Relaxed structures from a DFT study of the coincidence interface of C54 TiSi2(001) with Ti-terminated TiN(111)

They can include metastable forms and reference structures, such as a clean host or a free molecule. Learned potentials proposed many of the starting structures, and made any amorphous part.

A periodic cell (N57Si84Ti118), relaxed in r2SCAN with the first 59 atoms held:
259
Lattice="11.873 4.1324 0 2.3153 12.3972 0 -0.4881 -0.3071 22.7451" pbc="T T T"
Si 3.974 3.016 1.034
Si 9.01 5.826 1.041
Si 6.671 6.964 1.027
Si 2.147 9.683 1.019
Si 11.321 9.864 1.029
Si 9.031 11.097 1.042
Si 8.976 13.909 1.012
Si 11.287 15.398 1.05
Si 1.691 1.511 1.074
Si 4.344 11.32 1.058
Ti 6.559 4.199 1.198
Si 4.253 5.884 1.17
Si 1.804 6.909 1.176
Ti 6.701 12.576 1.244
Ti 11.403 12.707 1.197
Ti 1.768 4.267 1.26
Ti 11.27 4.298 1.28
Ti 4.387 8.52 1.281
Ti 8.982 8.457 1.266
Si 11.32 7.021 1.437
Si 6.672 9.906 1.423
N 1.489 0.721 20.396
N 5.993 2.881 20.354
N 3.136 3.07 20.386
N 10.489 5.062 20.445
N 7.623 5.269 20.381
N 4.684 5.479 20.404
N 1.853 5.725 20.439
N 9.222 7.666 20.425
N 6.315 7.886 20.449
N 3.45 8.088 20.406
N 10.833 10.036 20.362
N 7.937 10.29 20.412
N 2.166 10.709 20.423
N 12.441 12.46 20.395
N 9.554 12.662 20.363
N 6.671 12.865 20.386
N 11.152 15.067 20.362
N 12.097 7.457 20.454
N 5.061 10.464 20.461
Ti 6.109 4.567 21.447
Ti 10.93 11.698 21.456
Ti 0.026 -0.016 21.599
Ti 4.564 2.109 21.568
Ti 1.655 2.391 21.598
Ti 8.968 4.285 21.626
Ti 3.227 4.673 21.641
Ti 7.717 6.919 21.574
Ti 4.81 7.104 21.613
Ti 1.941 7.447 21.635
Ti 12.232 9.164 21.61
Ti 9.324 9.356 21.555
Ti 3.497 9.743 21.609
Ti 8.077 11.992 21.617
Ti 5.141 12.143 21.559
Ti 12.467 14.15 21.58
Ti 9.672 14.332 21.591
Ti 10.572 6.721 21.711
Ti 6.492 9.552 21.714
Ti 5.419 2.257 3.209
Ti 12.557 14.651 3.217
Si 3.08 3.668 3.313
Si 7.86 3.655 3.278
Si 5.363 5 3.289
Ti 7.801 6.38 3.304
Si 3.03 9.106 3.323
Ti 10.18 10.516 3.285
Si 3.067 11.895 3.31
Si 7.844 11.867 3.333
Si 12.608 11.914 3.283
Si 5.344 13.266 3.28
Si 10.111 13.26 3.266
Ti 0.708 2.226 3.404
Si 10.125 5.026 3.375
Ti 3.048 6.384 3.366
Si 5.481 7.766 3.389
Si 10.172 7.773 3.409
Si 7.803 9.113 3.399
Si 12.495 9.122 3.365
Ti 5.39 10.539 3.387
Ti 3.059 2.253 5.44
Si 5.484 3.629 5.424
Si 10.212 11.933 5.422
Si 7.721 13.274 5.412
Si 12.48 13.28 5.426
Ti 10.138 14.652 5.436
Si 0.646 0.832 5.508
Si 10.238 3.633 5.459
Si 0.715 3.651 5.481
Si 3.021 4.99 5.471
Si 7.765 4.971 5.472
Ti 5.431 6.355 5.483
Ti 10.182 6.373 5.521
Si 3.078 7.775 5.477
Si 7.836 7.75 5.497
Si 5.394 9.123 5.488
Si 10.144 9.15 5.473
Ti 3.028 10.518 5.47
Ti 7.797 10.525 5.483
Ti 12.546 10.543 5.456
Si 5.441 11.94 5.48
Ti 8.969 12.597 7.541
Si 4.317 1.609 7.555
Si 1.837 2.898 7.583
Si 6.597 2.941 7.603
Ti 4.25 4.32 7.591
Ti 9.013 4.319 7.626
Si 1.884 5.716 7.574
Si 6.671 5.691 7.636
Si 11.43 5.697 7.65
Si 8.939 7.038 7.64
Si 4.2 7.064 7.585
Ti 6.605 8.428 7.606
Ti 11.354 8.446 7.579
Ti 1.847 8.484 7.579
Si 4.256 9.849 7.59
Si 9.007 9.82 7.589
Si 6.562 11.187 7.582
Si 11.315 11.22 7.565
Ti 4.219 12.586 7.622
Si 11.386 14 7.589
Si 13.666 15.342 7.637
Ti 1.889 4.3 9.675
Si 4.249 5.733 9.739
Si 1.797 7.072 9.673
Si 11.307 7.104 9.728
Ti 4.23 8.454 9.696
Si 6.656 9.848 9.698
Si 11.348 9.857 9.663
Si 4.198 11.171 9.749
Si 8.98 11.198 9.653
Ti 6.571 12.613 9.659
Si 9.027 13.944 9.687
Si 1.934 1.573 9.781
Si 4.212 2.943 9.752
Ti 6.595 4.319 9.844
Si 9.04 5.711 9.796
Si 6.543 7.056 9.778
Ti 8.971 8.455 9.777
Si 1.915 9.839 9.772
Ti 11.35 12.59 9.758
Si 11.291 15.315 9.784
Ti 11.417 4.317 9.852
Si 12.479 9.064 11.639
Si 7.831 11.948 11.626
Ti 0.578 2.262 11.818
Ti 5.566 2.275 11.783
Ti 2.892 6.319 11.781
Ti 10.17 10.512 11.797
Ti 5.51 10.57 11.803
Ti 7.747 6.262 11.865
Si 5.473 7.927 11.885
Si 3.024 8.955 11.892
Ti 12.593 14.772 11.865
Si 2.935 3.518 12.004
Si 7.866 3.571 12.012
Si 5.13 5.154 12.043
Si 10.12 7.872 12.02
Si 7.83 9.103 12.034
Si 3.305 11.824 12.028
Si 12.481 12.008 12.036
Si 10.141 13.143 12.021
Si 5.588 13.326 11.988
Si 10.176 5.062 12.051
Ti 12.172 9.111 14.094
Ti 8.093 11.942 14.097
Ti -0.088 0.025 14.239
Ti 4.45 2.149 14.208
Ti 1.651 2.387 14.248
Ti 8.993 4.331 14.216
Ti 6.197 4.513 14.227
Ti 3.293 4.788 14.199
Ti 10.588 6.671 14.191
Ti 4.85 7.083 14.172
Ti 1.981 7.426 14.194
Ti 6.432 9.499 14.197
Ti 3.564 9.857 14.167
Ti 10.947 11.744 14.234
Ti 5.137 12.139 14.21
Ti 9.697 14.378 14.182
Ti 9.34 9.307 14.253
Ti 7.735 6.966 14.351
Ti 12.555 14.096 14.359
N 1.73 4.066 15.346
N 2.987 1.412 15.411
N 0.12 1.665 15.421
N 7.512 3.596 15.445
N 4.625 3.821 15.384
N 9.11 6.001 15.444
N 6.224 6.203 15.412
N 3.341 6.442 15.401
N 10.727 8.373 15.396
N 7.831 8.627 15.445
N 4.938 8.805 15.369
N 2.108 9.051 15.403
N 12.349 10.776 15.358
N 9.442 10.997 15.383
N 6.567 11.205 15.353
N 3.655 11.46 15.421
N 11.041 13.393 15.426
N 8.175 13.601 15.362
N 12.671 15.782 15.453
Ti 1.492 0.706 16.634
Ti 5.979 2.873 16.601
Ti 3.107 3.096 16.624
Ti 7.603 5.271 16.648
Ti 4.733 5.488 16.62
Ti 1.84 5.7 16.591
Ti 12.104 7.459 16.612
Ti 6.329 7.885 16.65
Ti 3.452 8.106 16.619
Ti 10.847 10.06 16.595
Ti 7.939 10.276 16.616
Ti 5.067 10.483 16.609
Ti 12.457 12.443 16.634
Ti 9.56 12.665 16.6
Ti 6.675 12.869 16.594
Ti 10.481 5.06 16.651
Ti 9.225 7.68 16.66
Ti 2.2 10.705 16.653
Ti 11.176 15.056 16.656
N -0.008 -0.011 17.925
N 4.484 2.144 17.883
N 1.606 2.38 17.908
N 8.993 4.339 17.917
N 6.096 4.545 17.892
N 3.214 4.768 17.891
N 10.612 6.724 17.919
N 7.723 6.945 17.921
N 4.83 7.157 17.908
N 1.961 7.373 17.899
N 12.22 9.117 17.894
N 9.332 9.331 17.904
N 6.444 9.546 17.914
N 3.577 9.763 17.916
N 10.941 11.717 17.886
N 8.052 11.938 17.889
N 5.186 12.15 17.899
N 12.568 14.118 17.915
N 9.671 14.324 17.89
Ti 9.439 10.982 19.147
Ti 2.984 1.427 19.174
Ti 0.116 1.661 19.213
Ti 7.488 3.606 19.151
Ti 4.591 3.825 19.154
Ti 1.724 4.047 19.199
Ti 9.105 5.998 19.208
Ti 6.207 6.22 19.173
Ti 3.339 6.425 19.188
Ti 10.725 8.387 19.192
Ti 7.818 8.602 19.213
Ti 4.951 8.83 19.216
Ti 2.058 9.042 19.187
Ti 12.335 10.778 19.158
Ti 6.561 11.204 19.195
Ti 3.684 11.435 19.183
Ti 11.061 13.391 19.159
Ti 8.183 13.602 19.156
Ti 12.685 15.79 19.206

A slab (N57Si84Ti118), relaxed in r2SCAN with the first 59 atoms held:
259
Lattice="11.873 4.1324 0 2.3153 12.3972 0 0 0 33.7015" pbc="T T F"
N 1.489 0.721 12.802
N 5.993 2.881 12.76
N 3.136 3.07 12.792
N 7.623 5.269 12.787
N 4.684 5.479 12.81
N 1.853 5.725 12.845
N 9.222 7.666 12.831
N 3.45 8.088 12.812
N 10.833 10.036 12.768
N 7.937 10.29 12.818
N 2.166 10.709 12.829
N 12.441 12.46 12.801
N 9.554 12.662 12.769
N 6.671 12.865 12.793
N 11.152 15.067 12.768
N 10.489 5.062 12.851
N 12.097 7.457 12.861
N 6.315 7.886 12.855
N 5.061 10.464 12.867
Ti 6.109 4.567 13.854
Ti 10.93 11.698 13.862
Ti 4.564 2.109 13.974
Ti 1.655 2.391 14.004
Ti 8.968 4.285 14.032
Ti 3.227 4.673 14.047
Ti 7.717 6.919 13.98
Ti 4.81 7.104 14.019
Ti 1.941 7.447 14.042
Ti 12.232 9.164 14.016
Ti 9.324 9.356 13.961
Ti 3.497 9.743 14.015
Ti 8.077 11.992 14.023
Ti 5.141 12.143 13.965
Ti 2.342 12.382 14.005
Ti 12.467 14.15 13.986
Ti 9.672 14.332 13.997
Ti 10.572 6.721 14.117
Ti 6.492 9.552 14.12
Si 1.203 1.204 16.226
Si 3.486 2.709 16.185
Si 8.522 5.519 16.192
Si 6.182 6.657 16.178
Si 10.833 9.557 16.18
Si 8.543 10.79 16.193
Si 3.856 11.013 16.209
Si 13.532 13.508 16.17
Si 8.488 13.602 16.163
Si 10.798 15.091 16.201
Ti 6.071 3.892 16.349
Si 3.765 5.577 16.321
Si 1.316 6.602 16.327
Ti 10.915 12.4 16.348
Ti 1.279 3.96 16.411
Ti 10.782 3.991 16.431
Ti 3.899 8.213 16.432
Ti 8.494 8.15 16.417
Ti 6.212 12.269 16.395
Si 10.831 6.714 16.588
Si 6.184 9.599 16.574
Ti 4.487 2.155 6.643
Ti 1.608 2.373 6.65
Ti 8.99 4.332 6.645
Ti 6.105 4.551 6.641
Ti 3.221 4.767 6.646
Ti 7.722 6.941 6.649
Ti 1.958 7.376 6.649
Ti 12.215 9.113 6.649
Ti 9.334 9.328 6.65
Ti 10.95 11.723 6.64
Ti 8.069 11.938 6.644
Ti 12.568 14.12 6.644
Ti 9.687 14.336 6.637
Ti 10.603 6.722 6.654
Ti 4.84 7.161 6.652
Ti 6.455 9.548 6.655
Ti 3.574 9.77 6.654
Ti 5.188 12.157 6.651
Ti 2.312 12.379 6.65
N 2.988 1.429 7.802
N 7.487 3.607 7.795
N 4.602 3.824 7.795
N 1.723 4.041 7.804
N 11.984 5.781 7.809
N 9.105 5.998 7.807
N 6.219 6.217 7.803
N 3.337 6.436 7.803
N 10.717 8.386 7.808
N 7.836 8.604 7.809
N 4.955 8.823 7.81
N 2.077 9.044 7.806
N 12.332 10.782 7.802
N 9.449 10.995 7.8
N 6.569 11.213 7.805
N 3.691 11.435 7.811
N 11.066 13.393 7.794
N 8.183 13.608 7.794
N 12.685 15.787 7.803
Ti 1.488 0.704 9.034
Ti 5.985 2.88 9.013
Ti 3.103 3.097 9.027
Ti 10.485 5.056 9.039
Ti 7.603 5.277 9.022
Ti 4.717 5.49 9.021
Ti 1.841 5.707 9.034
Ti 12.1 7.447 9.039
Ti 9.217 7.664 9.039
Ti 6.334 7.881 9.041
Ti 3.455 8.1 9.04
Ti 10.833 10.054 9.023
Ti 7.948 10.27 9.034
Ti 5.07 10.488 9.039
Ti 2.19 10.711 9.033
Ti 12.447 12.451 9.019
Ti 9.565 12.665 9.014
Ti 6.683 12.879 9.025
Ti 11.184 15.062 9.023
N 4.486 2.151 10.299
N 1.604 2.375 10.322
N 8.989 4.336 10.308
N 6.1 4.553 10.295
N 3.214 4.766 10.311
N 10.604 6.72 10.326
N 7.722 6.94 10.321
N 4.831 7.16 10.32
N 1.954 7.378 10.314
N 12.216 9.111 10.318
N 9.33 9.321 10.317
N 6.448 9.542 10.33
N 3.571 9.765 10.326
N 10.947 11.72 10.3
N 8.059 11.936 10.306
N 5.184 12.152 10.318
N 12.565 14.125 10.307
N 9.678 14.332 10.291
N 14.18 16.515 10.325
Ti 2.984 1.427 11.582
Ti 7.492 3.609 11.556
Ti 4.593 3.826 11.563
Ti 1.723 4.044 11.613
Ti 11.985 5.788 11.62
Ti 9.104 5.995 11.606
Ti 6.208 6.22 11.575
Ti 3.34 6.425 11.604
Ti 10.723 8.383 11.605
Ti 7.819 8.599 11.616
Ti 4.952 8.829 11.629
Ti 2.056 9.043 11.589
Ti 12.334 10.779 11.575
Ti 9.44 10.985 11.561
Ti 6.564 11.204 11.61
Ti 3.681 11.436 11.593
Ti 11.062 13.397 11.56
Ti 8.186 13.605 11.569
Ti 12.684 15.791 11.605
Ti 4.932 1.945 18.363
Si 7.371 3.345 18.419
Si 4.871 4.688 18.435
Ti 7.311 6.074 18.449
Ti 9.692 10.207 18.442
Si 12.118 11.6 18.433
Si 9.622 12.949 18.413
Si 4.855 12.963 18.439
Ti 12.069 14.34 18.364
Si 2.593 3.351 18.47
Si 9.635 4.721 18.512
Ti 2.556 6.072 18.521
Si 4.994 7.457 18.533
Si 2.539 8.797 18.469
Si 7.315 8.813 18.55
Si 12.006 8.812 18.521
Ti 4.904 10.231 18.541
Si 2.582 11.59 18.456
Si 7.357 11.558 18.489
Ti 12.09 6.052 18.558
Si 9.683 7.467 18.557
Ti 2.573 1.944 20.618
Si 4.998 3.32 20.57
Si 2.529 4.677 20.629
Si 7.269 4.662 20.6
Ti 4.94 6.046 20.626
Si 7.339 7.445 20.635
Si 2.593 7.472 20.62
Si 12.095 7.475 20.643
Si 4.906 8.806 20.632
Si 9.659 8.836 20.63
Ti 2.547 10.208 20.614
Ti 7.303 10.22 20.645
Ti 12.067 10.227 20.615
Si 4.961 11.633 20.638
Si 9.723 11.626 20.577
Si 7.24 12.961 20.574
Si 12.004 12.965 20.563
Ti 9.651 14.344 20.574
Si 12.072 15.719 20.584
Si 0.161 0.521 20.654
Ti 9.694 6.062 20.658
Si 6.112 2.622 22.736
Ti 3.768 3.997 22.732
Ti 8.524 4.008 22.728
Si 8.461 6.742 22.74
Si 3.71 6.751 22.718
Si 3.77 9.534 22.725
Si 8.523 9.524 22.735
Si 10.823 10.891 22.703
Ti 8.484 12.282 22.717
Ti 13.227 12.282 22.729
Si 6.143 13.657 22.73
Si 10.89 13.678 22.685
Si 1.348 2.625 22.758
Si 1.404 5.387 22.758
Si 6.171 5.381 22.764
Si 10.939 5.393 22.781
Ti 6.12 8.136 22.756
Ti 10.865 8.135 22.754
Si 6.067 10.893 22.765
Ti 3.727 12.28 22.764
Si 13.19 15.032 22.759
Si 3.723 5.416 24.849
Ti 3.74 8.137 24.844
Ti 10.88 12.289 24.824
Si 10.868 15 24.842
Si 1.42 1.274 24.888
Si 3.754 2.613 24.861
Ti 1.363 4.002 24.945
Si 8.493 5.404 24.861
Si 1.302 6.762 24.879
Si 6.048 6.759 24.897
Si 10.807 6.772 24.907
Ti 8.477 8.13 24.861
Si 6.178 9.529 24.9
Si 10.87 9.568 24.856
Si 3.761 10.855 24.866
Si 8.47 10.866 24.851
Ti 6.118 12.289 24.929
Si 8.556 13.642 24.868
Si 13.309 13.651 24.88
Ti 6.133 3.996 24.957
Ti 10.913 4.014 24.971
Ti 5.042 1.955 26.955
Si 2.764 3.237 27.02
Si 7.546 3.19 26.99
Si 4.738 4.83 26.995
Si 9.505 4.818 27.007
Ti 7.221 6.036 26.995
Ti 2.466 6.054 26.998
Ti 12.03 6.077 26.981
Si 7.316 8.74 27.036
Si 2.615 8.757 27.05
Si 11.857 8.85 26.974
Ti 5.007 10.221 27.024
Ti 9.659 10.208 27.035
Si 2.749 11.46 27
Si 7.477 11.606 26.967
Si 12.005 11.664 27.023
Si 9.748 12.919 27.039
Si 4.756 13.033 27.035
Ti 12.136 14.364 26.985
Si 4.854 7.519 27.058
Si 9.632 7.487 27.064

A slab (N57Si84Ti118, net moment 11 μB), relaxed in r2SCAN with the first 59 atoms held:
259
Lattice="11.873 4.1324 0 2.3153 12.3972 0 0 0 33.7015" pbc="T T F"
N 1.489 0.721 12.802
N 5.993 2.881 12.76
N 3.136 3.07 12.792
N 7.623 5.269 12.787
N 4.684 5.479 12.81
N 1.853 5.725 12.845
N 9.222 7.666 12.831
N 3.45 8.088 12.812
N 10.833 10.036 12.768
N 7.937 10.29 12.818
N 2.166 10.709 12.829
N 12.441 12.46 12.801
N 9.554 12.662 12.769
N 6.671 12.865 12.793
N 11.152 15.067 12.768
N 10.489 5.062 12.851
N 12.097 7.457 12.861
N 6.315 7.886 12.855
N 5.061 10.464 12.867
Ti 6.109 4.567 13.854
Ti 10.93 11.698 13.862
Ti 4.564 2.109 13.974
Ti 1.655 2.391 14.004
Ti 8.968 4.285 14.032
Ti 3.227 4.673 14.047
Ti 7.717 6.919 13.98
Ti 4.81 7.104 14.019
Ti 1.941 7.447 14.042
Ti 12.232 9.164 14.016
Ti 9.324 9.356 13.961
Ti 3.497 9.743 14.015
Ti 8.077 11.992 14.023
Ti 5.141 12.143 13.965
Ti 2.342 12.382 14.005
Ti 12.467 14.15 13.986
Ti 9.672 14.332 13.997
Ti 10.572 6.721 14.117
Ti 6.492 9.552 14.12
Si 1.203 1.204 16.226
Si 3.486 2.709 16.185
Si 8.522 5.519 16.192
Si 6.182 6.657 16.178
Si 10.833 9.557 16.18
Si 8.543 10.79 16.193
Si 3.856 11.013 16.209
Si 13.532 13.508 16.17
Si 8.488 13.602 16.163
Si 10.798 15.091 16.201
Ti 6.071 3.892 16.349
Si 3.765 5.577 16.321
Si 1.316 6.602 16.327
Ti 10.915 12.4 16.348
Ti 1.279 3.96 16.411
Ti 10.782 3.991 16.431
Ti 3.899 8.213 16.432
Ti 8.494 8.15 16.417
Ti 6.212 12.269 16.395
Si 10.831 6.714 16.588
Si 6.184 9.599 16.574
Ti 4.488 2.155 6.636
Ti 1.609 2.373 6.643
Ti 8.99 4.333 6.639
Ti 6.106 4.551 6.635
Ti 3.222 4.767 6.639
Ti 10.603 6.722 6.646
Ti 7.722 6.941 6.642
Ti 4.84 7.161 6.645
Ti 1.958 7.377 6.642
Ti 12.215 9.114 6.643
Ti 9.335 9.328 6.643
Ti 6.455 9.548 6.647
Ti 3.575 9.77 6.647
Ti 10.951 11.723 6.635
Ti 8.069 11.938 6.638
Ti 5.189 12.158 6.645
Ti 2.312 12.379 6.644
Ti 12.569 14.12 6.637
Ti 9.687 14.336 6.631
N 2.988 1.429 7.801
N 7.487 3.607 7.794
N 4.602 3.824 7.795
N 1.723 4.041 7.803
N 11.984 5.781 7.807
N 9.105 5.998 7.806
N 6.22 6.217 7.802
N 3.337 6.436 7.802
N 10.717 8.387 7.806
N 7.835 8.604 7.807
N 4.955 8.823 7.808
N 2.077 9.044 7.805
N 12.332 10.782 7.801
N 9.449 10.995 7.799
N 6.569 11.213 7.804
N 3.692 11.435 7.809
N 11.066 13.393 7.794
N 8.183 13.608 7.794
N 12.685 15.788 7.802
Ti 1.488 0.704 9.035
Ti 5.985 2.88 9.016
Ti 3.102 3.097 9.029
Ti 10.485 5.057 9.042
Ti 7.602 5.276 9.025
Ti 4.717 5.49 9.024
Ti 1.841 5.707 9.035
Ti 12.099 7.447 9.041
Ti 9.217 7.665 9.04
Ti 6.334 7.882 9.042
Ti 3.455 8.1 9.042
Ti 10.833 10.054 9.026
Ti 7.948 10.27 9.035
Ti 5.07 10.488 9.041
Ti 2.19 10.711 9.035
Ti 12.447 12.45 9.022
Ti 9.565 12.665 9.016
Ti 6.682 12.879 9.027
Ti 11.184 15.062 9.025
N 4.486 2.151 10.296
N 1.604 2.374 10.319
N 8.989 4.336 10.305
N 6.1 4.553 10.292
N 3.215 4.766 10.309
N 10.604 6.72 10.322
N 7.723 6.94 10.318
N 4.831 7.161 10.316
N 1.955 7.378 10.31
N 12.216 9.111 10.316
N 9.331 9.321 10.315
N 6.448 9.542 10.326
N 3.571 9.766 10.323
N 10.947 11.72 10.297
N 8.058 11.936 10.303
N 5.184 12.153 10.315
N 12.565 14.125 10.304
N 9.678 14.332 10.288
N 14.18 16.515 10.322
Ti 2.984 1.427 11.583
Ti 7.493 3.609 11.558
Ti 4.593 3.826 11.564
Ti 1.724 4.044 11.614
Ti 11.985 5.788 11.621
Ti 9.107 5.996 11.606
Ti 6.208 6.224 11.575
Ti 3.337 6.427 11.604
Ti 10.722 8.379 11.604
Ti 7.82 8.6 11.616
Ti 4.952 8.829 11.63
Ti 2.056 9.044 11.589
Ti 12.337 10.777 11.575
Ti 9.438 10.984 11.563
Ti 6.563 11.204 11.61
Ti 3.681 11.436 11.593
Ti 11.062 13.397 11.56
Ti 8.186 13.605 11.569
Ti 12.684 15.79 11.605
Ti 4.931 1.941 18.367
Si 7.372 3.343 18.424
Si 4.87 4.685 18.439
Ti 7.31 6.073 18.449
Ti 9.694 10.209 18.442
Si 12.119 11.603 18.436
Si 4.853 12.961 18.439
Si 9.62 12.952 18.419
Ti 12.072 14.345 18.366
Si 2.593 3.351 18.47
Si 9.634 4.721 18.512
Ti 2.557 6.073 18.519
Si 4.996 7.456 18.533
Si 2.54 8.798 18.468
Si 12.006 8.813 18.521
Ti 4.904 10.231 18.54
Si 2.584 11.591 18.456
Si 7.359 11.559 18.489
Ti 12.09 6.053 18.558
Si 9.683 7.467 18.558
Si 7.316 8.813 18.55
Ti 2.574 1.943 20.618
Si 4.998 3.319 20.572
Si 2.53 4.677 20.628
Si 7.269 4.662 20.601
Ti 4.941 6.047 20.627
Si 7.339 7.446 20.635
Si 2.593 7.472 20.62
Si 12.096 7.475 20.643
Si 4.906 8.807 20.632
Si 9.66 8.836 20.63
Ti 2.547 10.208 20.614
Ti 7.304 10.22 20.644
Ti 12.067 10.228 20.615
Si 4.963 11.632 20.637
Si 9.722 11.627 20.579
Si 7.241 12.96 20.577
Si 12.004 12.968 20.564
Ti 9.652 14.345 20.577
Si 12.072 15.721 20.587
Si 0.161 0.521 20.653
Ti 9.694 6.063 20.659
Si 6.112 2.622 22.737
Ti 3.768 3.998 22.733
Ti 8.524 4.009 22.729
Si 8.462 6.744 22.74
Si 3.711 6.752 22.719
Si 3.77 9.534 22.726
Si 8.524 9.525 22.735
Si 10.824 10.892 22.704
Ti 8.484 12.283 22.719
Ti 13.228 12.283 22.729
Si 6.143 13.658 22.731
Si 10.891 13.678 22.688
Si 1.35 2.624 22.757
Si 1.405 5.388 22.756
Si 6.172 5.382 22.765
Si 10.941 5.393 22.783
Ti 6.121 8.137 22.756
Ti 10.866 8.136 22.754
Si 6.068 10.891 22.765
Ti 3.729 12.279 22.765
Si 13.191 15.033 22.759
Si 3.726 5.417 24.849
Ti 3.741 8.138 24.846
Ti 10.88 12.289 24.827
Si 10.867 15.001 24.844
Si 1.422 1.273 24.888
Si 3.754 2.614 24.862
Ti 1.364 4.003 24.942
Si 8.492 5.406 24.862
Si 1.304 6.762 24.878
Si 6.048 6.76 24.897
Si 10.807 6.773 24.907
Ti 8.476 8.132 24.861
Si 6.179 9.53 24.901
Si 10.873 9.568 24.856
Si 3.762 10.856 24.867
Si 8.472 10.866 24.852
Ti 6.119 12.288 24.927
Si 8.555 13.645 24.87
Si 13.309 13.651 24.879
Ti 6.133 3.997 24.957
Ti 10.913 4.013 24.972
Ti 5.037 1.954 26.958
Si 2.759 3.243 27.017
Si 7.546 3.188 26.991
Si 4.741 4.83 26.994
Si 9.503 4.819 27.007
Ti 7.224 6.042 26.997
Ti 2.468 6.055 26.999
Ti 12.029 6.076 26.979
Si 7.323 8.747 27.039
Si 11.862 8.848 26.975
Ti 5.008 10.219 27.027
Ti 9.667 10.215 27.034
Si 2.752 11.462 27.002
Si 7.474 11.6 26.97
Si 12.015 11.665 27.021
Si 9.744 12.926 27.04
Si 4.766 13.032 27.034
Ti 12.137 14.366 26.986
Si 4.854 7.519 27.06
Si 9.63 7.49 27.066
Si 2.612 8.759 27.051
